Relaxed structures from a DFT study of N on O's site in amorphous In-Ga-Zn oxide (In:Ga:Zn = 2:2:1)

They can include metastable forms and reference structures, such as a clean host or a free molecule. Learned potentials proposed many of the starting structures, and made any amorphous part.

A periodic cell (Ga28In28NO97Zn14, charge -1), relaxed in HSE06:
168
Lattice="12.8371 0 0 0 12.8371 0 0 0 12.8371" pbc="T T T"
O 6.746 9.504 0.087
O 6.19 1.512 0.298
O 0.265 0.149 0.392
Ga 7.809 0.643 0.395
O 4.665 11.492 0.367
Ga 11.581 11.933 0.546
O 9.19 1.778 0.595
O 2.541 5.074 0.576
Ga 11.112 8.759 0.64
In 5.7 3.528 0.702
O 6.704 6.712 0.764
Ga 1.288 9.951 0.779
O 9.321 8.89 1.028
Ga 2.537 3.276 1.071
In 0.958 6.432 1.07
In 8.207 10.643 1.118
O 9.299 4.963 1.216
O 1.964 8.338 1.241
O 12.296 10.215 1.178
O 12.517 4.639 1.449
O 11.871 7.343 1.52
O 3.278 0.727 1.559
In 5.467 8.171 1.618
O 2.083 11.284 1.778
O 10.312 12.038 1.819
Ga 1.41 0.369 1.865
Ga 7.727 5.686 1.876
Zn 10.909 5.727 1.93
O 7.436 12.403 1.907
Ga 3.907 11.262 2.065
In 9.264 3.005 2.219
O 7.042 3.969 2.189
O 1.444 2.405 2.284
O 4.181 3.49 2.37
O 11.224 2.421 2.605
Ga 12.778 3.35 2.806
O 4.229 6.757 2.777
O 7.175 9.454 2.754
O 4.346 9.552 2.773
In 4.362 1.393 3.18
O 1.164 6.586 3.188
In 2.629 8.169 3.243
Zn 12.202 10.551 3.18
O 0.272 0.095 3.265
In 10.911 0.465 3.348
In 8.951 8.451 3.324
O 7.929 6.677 3.367
Ga 4.152 5.058 3.472
Ga 7.453 0.206 3.642
N 10.824 9.183 3.646
O 4.686 12.051 3.585
O 8.971 1.251 3.725
O 6.318 1.729 3.718
O 10.698 6.088 3.848
O 0.855 9.425 3.895
In 12.231 7.638 3.96
Ga 6.842 3.506 4.137
O 8.715 3.886 4.101
In 5.935 10.22 4.276
O 0.037 3.944 4.541
O 5.716 4.917 4.457
O 2.902 4.604 4.734
O 11.411 11.689 4.67
Zn 6.641 6.577 4.823
O 7.375 11.654 4.84
Zn 1.216 5.533 4.881
O 3.48 1.283 5.001
Ga 9.725 5.196 5.064
O 5.846 8.238 5.207
O 2.817 8.469 5.31
Ga 10.513 10.061 5.315
In 0.356 0.047 5.371
O 11.249 1.367 5.454
Zn 9.17 2.323 5.452
O 8.963 8.844 5.593
O 0.377 7.005 5.733
Ga 1.33 9.655 5.676
O 1.879 11.54 5.785
In 2.682 2.938 5.925
In 3.91 12.325 5.943
Ga 12.182 2.982 5.993
O 7.02 3.078 6.021
O 10.388 3.831 6.143
O 8.189 5.939 6.11
O 0.93 1.9 6.183
Ga 4.378 8.577 6.197
O 4.712 10.439 6.232
O 12.049 9.48 6.297
O 9.794 11.279 6.718
Ga 10.561 0.199 6.783
O 8.708 0.924 6.78
Ga 9.094 7.506 6.782
O 5.856 0.073 6.88
O 10.672 6.55 6.907
Ga 6.058 1.845 7.021
In 7.712 11.794 7.011
O 4.321 2.428 7.412
O 12.38 12.306 7.378
In 12.436 7.691 7.489
O 1.526 9.624 7.545
O 2.499 4.25 7.638
In 7.397 4.527 7.564
O 12.509 3.807 7.684
Zn 11.343 10.511 7.849
O 4.218 8.174 7.989
O 6.768 10.17 8.024
Zn 1.449 11.579 7.96
In 10.79 4.824 8.164
O 5.572 5.33 8.172
O 3.399 12.259 8.159
O 10.8 1.298 8.305
Ga 4.21 4.116 8.315
O 8.723 7.792 8.525
O 6.82 2.572 8.567
In 4.746 10.53 8.573
Ga 1.146 3.523 8.709
O 9.021 4.014 8.706
Ga 2.483 8.516 8.652
In 8.833 1.706 8.821
O 1.243 7.216 8.805
O 11.658 8.953 9.029
Ga 7.548 9.047 9.221
Ga 11.892 0.159 9.29
In 3.586 1.217 9.336
O 8.238 12.341 9.255
O 1.582 1.867 9.366
Zn 5.106 6.845 9.448
O 11.611 6.204 9.546
O 10.806 11.476 9.477
O 3.172 9.755 9.818
O 0.607 11.903 9.8
O 4.19 3.362 9.989
O 1.117 4.575 10.218
Ga 0.496 6.315 10.232
In 10.243 7.757 10.155
O 6.4 8.021 10.235
O 5.355 0.94 10.534
O 8.753 9.576 10.542
O 5.514 10.937 10.49
Zn 6.757 12.409 10.469
In 6.431 2.744 10.635
O 3.693 6.289 10.616
Ga 9.314 11.387 10.647
In 12.219 10.218 10.731
Zn 2.32 11.217 10.746
O 8.371 1.849 10.812
O 11.745 1.138 10.883
O 2.799 0.205 11.204
In 0.907 1.14 11.378
In 2.918 4.487 11.36
O 9.018 6.604 11.383
Zn 10.139 2.027 11.665
O 10.7 3.862 11.716
O 11.427 8.529 11.704
O 1.121 6.909 11.822
O 1.185 10.129 11.821
Zn 2.945 7.628 11.862
O 10.751 11.251 11.943
O 6.923 4.214 11.961
Zn 9.007 4.765 11.965
In 7.574 7.848 12.01
Ga 5.207 10.101 12.062
O 8.061 12.013 12.091
O 1.252 2.916 12.389
In 4.369 0.651 12.514
Zn 12.382 3.781 12.479
O 3.913 2.89 12.616
O 4.332 8.617 12.656
